Relaxed surfaces of HfTh3O8 (Pm-3m)

Miller indices refer to the conventional cell with roughly a = 5.5 Å. A slab's termination, or an adsorbate's site, needn't be the most stable one. Unless it was free, the lattice is the bulk crystal's, which may come from another functional.

A (111) slab (4 Hf, 32 O and 12 Th atoms), relaxed in r2SCAN with the first 24 atoms held:
48
Lattice="7.7408 0 0 3.8704 6.7037 0 0 0 26.8649" pbc="T T F"
O 7.741 4.469 10.97
O 2.01 1.161 11.093
O 5.73 1.161 11.093
O 3.87 4.382 11.093
Hf 3.87 2.235 11.852
Th 7.741 2.235 11.852
Th 5.806 5.586 11.852
Th 9.676 5.586 11.852
O 3.87 0.087 12.612
O 2.01 3.308 12.612
O 5.73 3.308 12.612
O 0 0 12.735
O 3.87 2.235 14.13
O 7.741 2.148 14.253
O 5.73 5.63 14.253
O 9.751 5.63 14.253
Hf 0 0 15.013
Th 3.87 0 15.013
Th 1.935 3.352 15.013
Th 5.806 3.352 15.013
O 1.86 1.074 15.772
O 5.881 1.074 15.772
O 3.87 4.556 15.772
O 7.741 4.469 15.895
O 0 0 7.834
O 6.062 3.5 8.038
O 9.42 3.5 8.038
O 7.741 6.408 8.038
Th 1.909 1.102 8.71
Th 5.832 1.102 8.71
Th 3.87 4.499 8.71
Hf 7.741 4.469 8.794
O 3.87 2.235 9.494
O 7.741 2.117 9.552
O 5.704 5.645 9.552
O 9.778 5.645 9.552
O 3.87 0.118 17.313
O 2.037 3.293 17.313
O 5.704 3.293 17.313
O 0 0 17.371
Hf 7.741 4.469 18.071
Th 1.961 1.132 18.155
Th 5.779 1.132 18.155
Th 3.87 4.439 18.155
O 7.741 2.53 18.827
O 6.062 5.439 18.827
O 9.42 5.439 18.827
O 3.87 2.235 19.031

A (221) slab (6 Hf, 48 O and 18 Th atoms), relaxed in r2SCAN with the first 28 atoms held:
72
Lattice="7.7408 0 0 3.8704 11.6112 0 0 0 26.6381" pbc="T T F"
O 3.87 7.171 11.388
O 1.86 1.34 11.459
O 5.881 1.34 11.459
O 7.741 7.121 11.53
Th 3.87 2.58 11.897
Hf 7.741 2.58 11.897
O 1.86 3.82 12.336
O 5.881 3.82 12.336
O 3.87 9.651 12.265
O 7.741 9.601 12.407
Th 5.806 10.966 12.81
Th 9.676 10.966 12.81
O 7.741 0.72 13.213
O 5.881 6.501 13.284
O 9.601 6.501 13.284
O 3.87 0.67 13.355
Th 3.87 7.741 13.722
Hf 7.741 7.741 13.722
O 7.741 3.2 14.089
O 3.87 3.15 14.231
O 5.881 8.981 14.16
O 9.601 8.981 14.16
Th 1.935 4.515 14.634
Th 5.806 4.515 14.634
O 7.741 5.881 15.037
O 2.01 0.05 15.108
O 5.73 0.05 15.108
O 3.87 5.831 15.179
O 1.791 2.375 7.764
O 5.95 2.375 7.764
Th 7.741 3.669 8.283
Hf 3.87 3.824 8.631
O 2.174 4.902 8.628
O 5.567 4.902 8.628
O 7.741 10.973 8.708
O 3.87 10.752 8.88
Th 1.903 0.578 9.156
Th 5.838 0.578 9.156
O 3.87 2.031 9.587
O 5.623 7.962 9.672
O 9.859 7.962 9.672
O 7.741 1.977 9.785
Th 7.741 9.08 10.094
Hf 3.87 9.048 10.216
O 7.741 4.528 10.425
O 3.87 4.51 10.545
O 5.845 10.361 10.596
O 9.636 10.361 10.596
Th 5.806 5.896 10.875
Th 9.675 5.896 10.875
Hf 3.87 1.156 15.465
Th 7.741 1.297 15.728
O 3.87 8.44 15.897
O 7.741 8.377 15.914
O 2.255 2.44 16.217
O 5.486 2.44 16.217
Th 5.815 9.689 16.44
Th 9.666 9.689 16.44
O 1.822 5.123 16.84
O 5.919 5.123 16.84
O 7.741 11.077 16.817
O 3.87 10.92 16.886
Hf 3.87 6.587 17.216
Th 7.741 6.464 17.377
O 5.585 7.655 17.726
O 9.897 7.655 17.726
O 7.741 2.262 17.818
Th 2.003 3.432 18.329
Th 5.738 3.432 18.329
O 3.87 5.047 18.507
O 3.87 2.386 18.872
O 7.741 4.774 18.898
